Relaxed surfaces of PbCa3Te4 (Pm-3m)

Miller indices refer to the conventional cell with roughly a = 6.4 Å. A slab's termination, or an adsorbate's site, needn't be the most stable one. Unless it was free, the lattice is the bulk crystal's, which may come from another functional.

A (310) slab (18 Ca, 6 Pb and 24 Te atoms), relaxed in r2SCAN+rVV10 with the first 20 atoms held:
48
Lattice="6.3972 0 0 0 20.2298 0 0 0 29.1808" pbc="T T F"
Te 0 5.057 12.567
Ca 3.199 5.057 12.567
Te 0 15.172 12.567
Ca 3.199 15.172 12.567
Pb 0 2.023 13.579
Te 3.199 2.023 13.579
Ca 0 12.138 13.579
Te 3.199 12.138 13.579
Te 0 9.103 14.59
Ca 3.199 9.103 14.59
Te 0 19.218 14.59
Ca 3.199 19.218 14.59
Ca 0 6.069 15.602
Te 3.199 6.069 15.602
Pb 0 16.184 15.602
Te 3.199 16.184 15.602
Te 0 3.034 16.613
Ca 3.199 3.034 16.613
Te 0 13.149 16.613
Ca 3.199 13.149 16.613
Te 3.199 20.083 7.568
Pb 0 20.029 7.707
Te 0 17.123 8.512
Ca 3.199 17.19 8.651
Te 3.199 14.109 9.562
Pb 0 14.098 9.701
Ca 3.199 0.762 10.484
Te 0 1 10.493
Te 0 11.099 10.557
Ca 3.199 11.14 10.661
Ca 0 18.22 11.49
Te 3.199 8.069 11.571
Te 3.199 18.144 11.65
Pb 0 8.102 11.703
Ca 0 20.221 17.479
Te 3.199 10.174 17.583
Te 3.199 0.048 17.671
Pb 0 10.113 17.756
Ca 3.199 17.214 18.5
Ca 3.199 7.295 18.633
Te 0 6.987 18.664
Te 0 17.291 18.708
Ca 0 14.254 19.468
Te 3.199 14.248 19.656
Ca 3.199 11.21 20.519
Te 0 11.354 20.742
Ca 0 8.374 21.361
Te 3.199 8.26 21.612

A (210) slab (12 Ca, 4 Pb and 16 Te atoms), relaxed in r2SCAN+rVV10 with the first 16 atoms held:
32
Lattice="6.3972 0 0 0 14.3046 0 0 0 27.8942" pbc="T T F"
Te 0 5.722 11.801
Ca 3.199 5.722 11.801
Ca 0 12.874 11.801
Te 3.199 12.874 11.801
Pb 0 2.861 13.232
Te 3.199 2.861 13.232
Te 0 10.013 13.232
Ca 3.199 10.013 13.232
Te 0 0 14.662
Ca 3.199 0 14.662
Ca 0 7.152 14.662
Te 3.199 7.152 14.662
Te 0 4.291 16.093
Ca 3.199 4.291 16.093
Pb 0 11.444 16.093
Te 3.199 11.444 16.093
Te 3.199 14.198 7.55
Pb 0 14.158 7.736
Te 0 11.393 8.953
Ca 3.199 11.479 9.019
Ca 3.199 1.225 10.3
Te 0 1.422 10.326
Te 3.199 8.549 10.398
Pb 0 8.583 10.524
Ca 0 1.441 17.357
Te 3.199 1.492 17.544
Te 0 8.473 17.54
Ca 3.199 8.75 17.516
Ca 3.199 12.895 18.832
Te 0 13.062 18.977
Ca 0 10.215 20.016
Te 3.199 10.126 20.322
